Relaxed structures from a DFT study of a neutral O atom on N's site in clean GaN(10-10), strained by −3.0% in its plane

They can include metastable forms and reference structures, such as a clean host or a free molecule. Learned potentials proposed many of the starting structures, and made any amorphous part.

A slab (Ga80H16N79O, net moment 1 μB), relaxed in r2SCAN+rVV10 with the first 48 atoms held:
176
Lattice="12.3264 0 0 0 10.0378 0 0 0 27.5" pbc="T T F"
H 0 4.526 6
H 3.082 4.526 6
H 6.163 4.526 6
H 9.245 4.526 6
H 0 9.545 6
H 3.082 9.545 6
H 6.163 9.545 6
H 9.245 9.545 6
H 0 2.208 6.532
H 3.082 2.208 6.532
H 6.163 2.208 6.532
H 9.245 2.208 6.532
H 0 7.226 6.532
H 3.082 7.226 6.532
H 6.163 7.226 6.532
H 9.245 7.226 6.532
Ga 0 0 7.491
Ga 3.082 0 7.491
Ga 6.163 0 7.491
Ga 9.245 0 7.491
N 0 1.891 7.491
N 3.082 1.891 7.491
N 6.163 1.891 7.491
N 9.245 1.891 7.491
Ga 0 5.019 7.491
Ga 3.082 5.019 7.491
Ga 6.163 5.019 7.491
Ga 9.245 5.019 7.491
N 0 6.91 7.491
N 3.082 6.91 7.491
N 6.163 6.91 7.491
N 9.245 6.91 7.491
Ga 1.541 2.509 8.427
Ga 4.622 2.509 8.427
Ga 7.704 2.509 8.427
Ga 10.786 2.509 8.427
N 1.541 4.4 8.427
N 4.622 4.4 8.427
N 7.704 4.4 8.427
N 10.786 4.4 8.427
Ga 1.541 7.528 8.427
Ga 4.622 7.528 8.427
Ga 7.704 7.528 8.427
Ga 10.786 7.528 8.427
N 1.541 9.419 8.427
N 4.622 9.419 8.427
N 7.704 9.419 8.427
N 10.786 9.419 8.427
N 1.54 1.881 10.244
N 4.623 1.883 10.246
N 7.705 1.881 10.245
N 10.786 1.881 10.243
N 1.541 6.901 10.243
N 4.623 6.901 10.243
N 7.703 6.901 10.243
N 10.785 6.9 10.242
Ga 1.539 4.979 10.266
Ga 4.622 4.98 10.265
Ga 7.705 4.98 10.265
Ga 10.786 4.979 10.266
Ga 1.538 9.997 10.266
Ga 4.622 9.998 10.265
Ga 7.706 9.997 10.266
Ga 10.786 9.997 10.266
Ga 3.078 2.478 11.221
Ga 6.167 2.478 11.22
Ga 9.248 2.476 11.228
Ga 12.325 2.476 11.228
N 0 4.391 11.246
N 3.083 4.392 11.249
N 6.163 4.392 11.25
N 9.244 4.391 11.246
Ga -0.001 7.495 11.225
Ga 3.081 7.495 11.223
Ga 6.164 7.496 11.222
Ga 9.246 7.495 11.225
N 0 9.41 11.248
N 3.082 9.412 11.249
N 6.163 9.412 11.249
N 9.245 9.411 11.248
N 0.002 1.877 13.058
N 3.077 1.876 13.064
N 6.167 1.878 13.066
N 9.245 1.878 13.06
Ga 3.076 4.988 13.084
Ga 6.168 4.989 13.084
Ga 9.248 4.982 13.083
Ga 12.323 4.981 13.084
N 0 6.897 13.054
N 3.086 6.904 13.057
N 6.16 6.905 13.057
N 9.244 6.898 13.054
Ga 3.07 9.996 13.084
Ga 6.173 9.997 13.083
Ga 9.25 9.999 13.087
Ga 12.324 9.998 13.088
Ga 1.532 2.483 14.037
Ga 4.619 2.497 13.964
Ga 7.713 2.484 14.031
Ga 10.79 2.474 14.038
Ga 1.537 7.493 14.03
Ga 4.622 7.504 14.026
Ga 7.708 7.495 14.028
Ga 10.786 7.494 14.029
N 1.542 4.393 14.05
N 4.624 4.384 14.061
N 7.703 4.395 14.054
N 10.784 4.387 14.051
N 1.54 9.407 14.058
N 4.622 9.435 14.062
N 7.705 9.409 14.057
N 10.786 9.407 14.059
N 1.557 1.866 15.858
O 4.622 1.876 15.861
N 7.686 1.872 15.864
N 10.794 1.872 15.869
Ga 1.537 4.97 15.909
Ga 4.617 4.984 15.91
Ga 7.706 4.975 15.908
Ga 10.789 4.964 15.909
N 1.544 6.891 15.86
N 4.624 6.904 15.858
N 7.7 6.895 15.863
N 10.783 6.886 15.856
Ga 4.614 9.931 15.917
Ga 1.531 9.985 15.916
Ga 7.714 9.988 15.909
Ga 10.793 9.991 15.919
Ga 9.256 2.483 16.815
Ga 3.076 7.512 16.81
Ga 6.166 7.513 16.809
Ga 9.25 7.503 16.807
Ga 12.323 7.503 16.808
Ga 0.016 2.473 16.858
Ga 2.992 2.497 16.91
Ga 6.203 2.5 16.855
N 0.001 4.38 16.854
N 3.092 4.378 16.851
N 6.152 4.385 16.86
N 9.239 4.389 16.867
N 0.001 9.408 16.88
N 3.081 9.431 16.88
N 6.161 9.436 16.872
N 9.244 9.41 16.874
N 0.046 1.862 18.698
N 3.065 1.858 18.699
N 6.152 1.858 18.687
N 9.249 1.852 18.685
N 12.311 6.843 18.654
N 3.097 6.852 18.651
N 6.167 6.875 18.669
N 9.244 6.868 18.675
Ga 0.017 4.925 18.792
Ga 3.064 4.937 18.805
Ga 6.159 4.967 18.808
Ga 9.255 4.958 18.8
Ga 0.017 10.002 18.834
Ga 6.158 9.987 18.822
Ga 9.255 9.983 18.807
Ga 3.065 10 18.851
Ga 4.591 2.624 19.448
Ga 7.714 2.626 19.428
Ga 10.823 2.607 19.424
Ga 1.536 7.58 19.403
Ga 4.614 7.637 19.409
Ga 7.71 7.645 19.412
Ga 10.797 7.637 19.408
N 1.542 4.411 19.677
N 4.626 4.41 19.696
N 7.704 4.407 19.691
N 10.785 4.392 19.688
N 1.54 9.354 19.692
N 4.623 9.413 19.707
N 7.706 9.425 19.696
N 10.788 9.414 19.701
Ga 1.54 2.547 19.852

A slab (Ga80H16N79O, net moment 1 μB), relaxed in r2SCAN+rVV10 with the first 48 atoms held:
176
Lattice="12.3264 0 0 0 10.0378 0 0 0 27.5" pbc="T T F"
H 0 4.526 6
H 3.082 4.526 6
H 6.163 4.526 6
H 9.245 4.526 6
H 0 9.545 6
H 3.082 9.545 6
H 6.163 9.545 6
H 9.245 9.545 6
H 0 2.208 6.532
H 3.082 2.208 6.532
H 6.163 2.208 6.532
H 9.245 2.208 6.532
H 0 7.226 6.532
H 3.082 7.226 6.532
H 6.163 7.226 6.532
H 9.245 7.226 6.532
Ga 0 0 7.491
Ga 3.082 0 7.491
Ga 6.163 0 7.491
Ga 9.245 0 7.491
N 0 1.891 7.491
N 3.082 1.891 7.491
N 6.163 1.891 7.491
N 9.245 1.891 7.491
Ga 0 5.019 7.491
Ga 3.082 5.019 7.491
Ga 6.163 5.019 7.491
Ga 9.245 5.019 7.491
N 0 6.91 7.491
N 3.082 6.91 7.491
N 6.163 6.91 7.491
N 9.245 6.91 7.491
Ga 1.541 2.509 8.427
Ga 4.622 2.509 8.427
Ga 7.704 2.509 8.427
Ga 10.786 2.509 8.427
N 1.541 4.4 8.427
N 4.622 4.4 8.427
N 7.704 4.4 8.427
N 10.786 4.4 8.427
Ga 1.541 7.528 8.427
Ga 4.622 7.528 8.427
Ga 7.704 7.528 8.427
Ga 10.786 7.528 8.427
N 1.541 9.419 8.427
N 4.622 9.419 8.427
N 7.704 9.419 8.427
N 10.786 9.419 8.427
N 7.702 1.88 10.242
N 10.787 1.879 10.242
N 1.545 6.905 10.244
N 4.619 6.906 10.244
N 7.703 6.9 10.24
N 10.786 6.9 10.24
N 1.538 1.877 10.251
N 4.625 1.877 10.252
Ga 1.535 4.985 10.267
Ga 4.628 4.985 10.266
Ga 7.708 4.98 10.266
Ga 10.782 4.98 10.267
Ga 1.53 9.991 10.265
Ga 4.634 9.991 10.265
Ga 7.708 9.995 10.268
Ga 10.782 9.995 10.268
Ga 3.081 2.494 11.163
Ga 6.173 2.482 11.23
Ga 9.245 2.474 11.229
Ga 12.316 2.482 11.229
N 0.001 4.394 11.243
N 6.163 4.394 11.244
N 9.244 4.388 11.244
Ga 3.082 7.5 11.227
Ga 6.168 7.492 11.23
Ga 9.245 7.492 11.229
Ga 12.322 7.491 11.23
N 6.165 9.409 11.248
N 9.245 9.408 11.248
N 12.325 9.408 11.247
N 3.082 4.383 11.255
N 3.082 9.434 11.251
N 0.018 1.872 13.05
O 3.082 1.874 13.053
N 6.144 1.874 13.054
N 9.246 1.872 13.055
Ga 3.082 4.994 13.092
Ga 6.167 4.982 13.087
Ga 9.245 4.975 13.089
Ga 12.323 4.981 13.087
N 0.003 6.897 13.055
N 3.082 6.909 13.054
N 6.161 6.898 13.056
N 9.244 6.892 13.052
Ga 3.081 9.926 13.096
Ga 6.172 9.992 13.09
Ga 9.246 9.991 13.094
Ga 12.317 9.99 13.09
Ga 7.71 2.468 14.042
Ga 10.783 2.467 14.047
N 1.551 4.377 14.042
N 4.614 4.377 14.043
N 7.7 4.381 14.049
N 10.788 4.38 14.046
Ga 1.535 7.494 14.041
Ga 4.629 7.496 14.04
Ga 7.708 7.488 14.037
Ga 10.782 7.488 14.037
Ga 1.479 2.49 14.09
Ga 4.678 2.489 14.092
N 1.541 9.423 14.056
N 4.622 9.426 14.057
N 7.703 9.403 14.057
N 10.786 9.403 14.057
N 1.553 1.855 15.863
N 4.601 1.865 15.873
N 7.7 1.865 15.866
N 10.801 1.866 15.867
Ga 1.542 4.965 15.926
Ga 4.618 4.965 15.924
Ga 7.705 4.961 15.917
Ga 10.789 4.957 15.916
N 1.542 6.884 15.854
N 4.625 6.885 15.853
N 7.704 6.881 15.859
N 10.784 6.878 15.855
Ga 1.541 9.978 15.943
Ga 4.615 9.985 15.942
Ga 7.706 9.983 15.924
Ga 10.792 9.986 15.928
Ga 6.158 2.474 16.83
Ga 9.255 2.472 16.82
Ga 3.082 7.495 16.816
Ga 6.165 7.495 16.813
Ga 9.248 7.494 16.81
Ga 12.323 7.495 16.813
Ga 0.021 2.465 16.872
Ga 3.056 2.474 16.883
N 0.002 4.372 16.851
N 3.083 4.378 16.857
N 6.162 4.38 16.864
N 9.244 4.378 16.864
N 0 9.398 16.88
N 3.081 9.398 16.884
N 6.164 9.402 16.874
N 9.246 9.4 16.872
N 6.158 1.843 18.69
N 9.251 1.842 18.686
N 0.041 1.85 18.699
N 3.046 1.852 18.706
N 3.099 6.835 18.654
N 12.311 6.833 18.652
N 6.165 6.859 18.672
N 9.244 6.857 18.672
Ga 0.018 4.915 18.8
Ga 3.065 4.919 18.808
Ga 6.158 4.95 18.807
Ga 9.253 4.948 18.803
Ga 0.018 9.992 18.847
Ga 6.159 9.975 18.819
Ga 9.252 9.974 18.814
Ga 3.064 9.993 18.854
Ga 4.59 2.599 19.441
Ga 7.707 2.616 19.42
Ga 10.821 2.596 19.432
Ga 1.54 7.565 19.407
Ga 4.614 7.626 19.411
Ga 7.706 7.631 19.413
Ga 10.796 7.625 19.409
N 1.54 4.405 19.687
N 4.626 4.386 19.693
N 7.705 4.397 19.692
N 10.785 4.383 19.687
N 1.54 9.339 19.698
N 4.623 9.402 19.707
N 7.706 9.409 19.699
N 10.787 9.401 19.703
Ga 1.54 2.539 19.855
